Relaxed surfaces of Al5TiAg2 (P4/nmm)

Miller indices refer to the conventional cell with roughly a = 3.9 Å, c = 16.6 Å. A slab's termination, or an adsorbate's site, needn't be the most stable one. Unless it was free, the lattice is the bulk crystal's, which may come from another functional.

A (001) slab (4 Ag, 10 Al and 2 Ti atoms), relaxed in r2SCAN with the first 8 atoms held:
16
Lattice="3.9556 0 0 0 3.9556 0 0 0 29.0051" pbc="T T F"
Al 0 0 5.995
Al 1.978 1.978 5.995
Ag 1.978 0 8.159
Ag 0 1.978 8.168
Al 0 0 10.165
Al 1.978 1.978 10.165
Ti 1.978 0 12.122
Al 0 1.978 12.221
Al 0 0 14.262
Al 1.978 1.978 14.262
Al 1.978 0 16.343
Ti 0 1.978 16.384
Al 0 0 18.356
Al 1.978 1.978 18.356
Ag 1.978 0 20.277
Ag 0 1.978 20.27

A (001) slab (4 Ag, 10 Al and 2 Ti atoms), relaxed in r2SCAN with the first 8 atoms held:
16
Lattice="3.9556 0 0 0 3.9556 0 0 0 29.0051" pbc="T T F"
Ag 1.978 0 6.265
Ag 0 1.978 6.276
Al 0 0 8.188
Al 1.978 1.978 8.188
Ti 0 1.978 10.144
Al 1.978 0 10.242
Al 0 0 12.263
Al 1.978 1.978 12.263
Al 0 1.978 14.323
Ti 1.978 0 14.397
Al 0 0 16.364
Al 1.978 1.978 16.364
Ag 1.978 0 18.367
Ag 0 1.978 18.361
Al 0 0 20.533
Al 1.978 1.978 20.533

A (001) slab with F added as an adsorbate (16 Ag, 40 Al, 1 F and 8 Ti atoms), relaxed in r2SCAN with the first 32 atoms held:
65
Lattice="7.9112 0 0 0 7.9112 0 0 0 29.0051" pbc="T T F"
Ag 1.978 0 6.265
Ag 5.933 0 6.265
Ag 0 1.978 6.276
Ag 3.956 1.978 6.276
Ag 1.978 3.956 6.265
Ag 5.933 3.956 6.265
Ag 0 5.933 6.276
Ag 3.956 5.933 6.276
Al 0 0 8.188
Al 3.956 0 8.188
Al 1.978 1.978 8.188
Al 5.933 1.978 8.188
Al 0 3.956 8.188
Al 3.956 3.956 8.188
Al 1.978 5.933 8.188
Al 5.933 5.933 8.188
Ti 0 1.978 10.144
Ti 3.956 1.978 10.144
Ti 0 5.933 10.144
Ti 3.956 5.933 10.144
Al 1.978 0 10.242
Al 5.933 0 10.242
Al 1.978 3.956 10.242
Al 5.933 3.956 10.242
Al 0 0 12.263
Al 3.956 0 12.263
Al 1.978 1.978 12.263
Al 5.933 1.978 12.263
Al 0 3.956 12.263
Al 3.956 3.956 12.263
Al 1.978 5.933 12.263
Al 5.933 5.933 12.263
Al 0.002 1.976 14.326
Al 3.953 1.981 14.327
Al 3.955 5.934 14.321
Al 7.908 5.936 14.327
Ti 1.977 0.001 14.377
Ti 5.929 0.002 14.4
Ti 5.939 3.95 14.402
Ti 1.975 3.96 14.4
Al 0.026 0.009 16.371
Al 1.969 1.952 16.371
Al 5.944 1.974 16.372
Al 0.003 3.945 16.372
Al 3.953 3.965 16.364
Al 5.924 5.936 16.364
Al 1.979 5.969 16.36
Al 3.92 7.91 16.36
Ag 5.905 0.011 18.321
Ag 3.931 1.988 18.329
Ag 1.967 3.984 18.321
Ag 3.958 5.931 18.343
Ag 7.901 5.958 18.329
Ag 0.018 1.96 18.444
Ag 5.933 3.956 18.38
Ag 1.968 0.009 18.62
Al 5.867 2.011 20.467
Al 7.878 4.022 20.467
Al 2.029 5.869 20.512
Al 4.02 7.86 20.512
Al 7.803 0.01 20.579
Al 1.967 2.086 20.579
Al 3.961 3.945 20.614
Al 5.944 5.928 20.614
F 0.982 0.996 21.72

A (001) slab with F added as an adsorbate (16 Ag, 40 Al, 1 F and 8 Ti atoms), relaxed in r2SCAN with the first 32 atoms held:
65
Lattice="7.9112 0 0 0 7.9112 0 0 0 29.0051" pbc="T T F"
Ag 1.978 0 6.265
Ag 5.933 0 6.265
Ag 0 1.978 6.276
Ag 3.956 1.978 6.276
Ag 1.978 3.956 6.265
Ag 5.933 3.956 6.265
Ag 0 5.933 6.276
Ag 3.956 5.933 6.276
Al 0 0 8.188
Al 3.956 0 8.188
Al 1.978 1.978 8.188
Al 5.933 1.978 8.188
Al 0 3.956 8.188
Al 3.956 3.956 8.188
Al 1.978 5.933 8.188
Al 5.933 5.933 8.188
Ti 0 1.978 10.144
Ti 3.956 1.978 10.144
Ti 0 5.933 10.144
Ti 3.956 5.933 10.144
Al 1.978 0 10.242
Al 5.933 0 10.242
Al 1.978 3.956 10.242
Al 5.933 3.956 10.242
Al 0 0 12.263
Al 3.956 0 12.263
Al 1.978 1.978 12.263
Al 5.933 1.978 12.263
Al 0 3.956 12.263
Al 3.956 3.956 12.263
Al 1.978 5.933 12.263
Al 5.933 5.933 12.263
Al 0 1.983 14.324
Al 3.956 1.985 14.33
Al 0 5.939 14.319
Al 3.956 5.934 14.328
Ti 1.983 0.006 14.359
Ti 5.928 0.006 14.359
Ti 1.974 3.959 14.401
Ti 5.937 3.959 14.401
Al 0 0.009 16.325
Al 3.956 0.012 16.363
Al 1.963 1.934 16.4
Al 5.948 1.934 16.4
Al 0 3.97 16.397
Al 3.956 3.957 16.406
Al 1.979 5.991 16.382
Al 5.932 5.991 16.382
Ag 3.956 1.912 18.245
Ag 3.956 6.042 18.275
Ag 0 6.136 18.29
Ag 0 1.782 18.35
Ag 1.911 3.999 18.428
Ag 6 3.999 18.428
Ag 2.049 0.02 19.318
Ag 5.862 0.02 19.318
Al 3.956 3.637 20.404
Al 1.636 2.287 20.64
Al 6.275 2.287 20.64
Al 0 4.349 20.673
Al 2.401 5.706 20.67
Al 5.51 5.706 20.67
Al 0 6.989 20.939
Al 3.956 1.008 21.007
F 0 0.176 22.209

A (001) slab (16 Ag, 40 Al and 8 Ti atoms), relaxed in r2SCAN with the first 32 atoms held:
64
Lattice="7.9112 0 0 0 7.9112 0 0 0 29.0051" pbc="T T F"
Ag 1.978 0 6.265
Ag 5.933 0 6.265
Ag 0 1.978 6.276
Ag 3.956 1.978 6.276
Ag 1.978 3.956 6.265
Ag 5.933 3.956 6.265
Ag 0 5.933 6.276
Ag 3.956 5.933 6.276
Al 0 0 8.188
Al 3.956 0 8.188
Al 1.978 1.978 8.188
Al 5.933 1.978 8.188
Al 0 3.956 8.188
Al 3.956 3.956 8.188
Al 1.978 5.933 8.188
Al 5.933 5.933 8.188
Ti 0 1.978 10.144
Ti 3.956 1.978 10.144
Ti 0 5.933 10.144
Ti 3.956 5.933 10.144
Al 1.978 0 10.242
Al 5.933 0 10.242
Al 1.978 3.956 10.242
Al 5.933 3.956 10.242
Al 0 0 12.263
Al 3.956 0 12.263
Al 1.978 1.978 12.263
Al 5.933 1.978 12.263
Al 0 3.956 12.263
Al 3.956 3.956 12.263
Al 1.978 5.933 12.263
Al 5.933 5.933 12.263
Al 0 1.976 14.325
Al 3.956 1.977 14.316
Al 0 5.937 14.318
Al 3.956 5.929 14.326
Ti 1.974 3.954 14.4
Ti 5.937 3.954 14.4
Ti 1.98 7.91 14.362
Ti 5.931 7.91 14.362
Al 0 0 16.355
Al 3.956 0.003 16.351
Al 1.974 1.922 16.381
Al 5.937 1.922 16.381
Al 3.956 3.941 16.387
Al 0 3.966 16.4
Al 1.978 5.987 16.381
Al 5.933 5.987 16.381
Ag 0 1.861 18.316
Ag 3.956 1.871 18.262
Ag 0 6.043 18.267
Ag 3.956 6.058 18.311
Ag 1.984 3.955 18.385
Ag 5.927 3.955 18.385
Ag 1.981 0.006 19.246
Ag 5.93 0.006 19.246
Al 3.956 3.633 20.474
Al 0 4.284 20.481
Al 1.631 2.236 20.655
Al 6.28 2.236 20.655
Al 2.318 5.682 20.65
Al 5.593 5.682 20.65
Al 0 6.956 20.945
Al 3.956 0.975 20.971
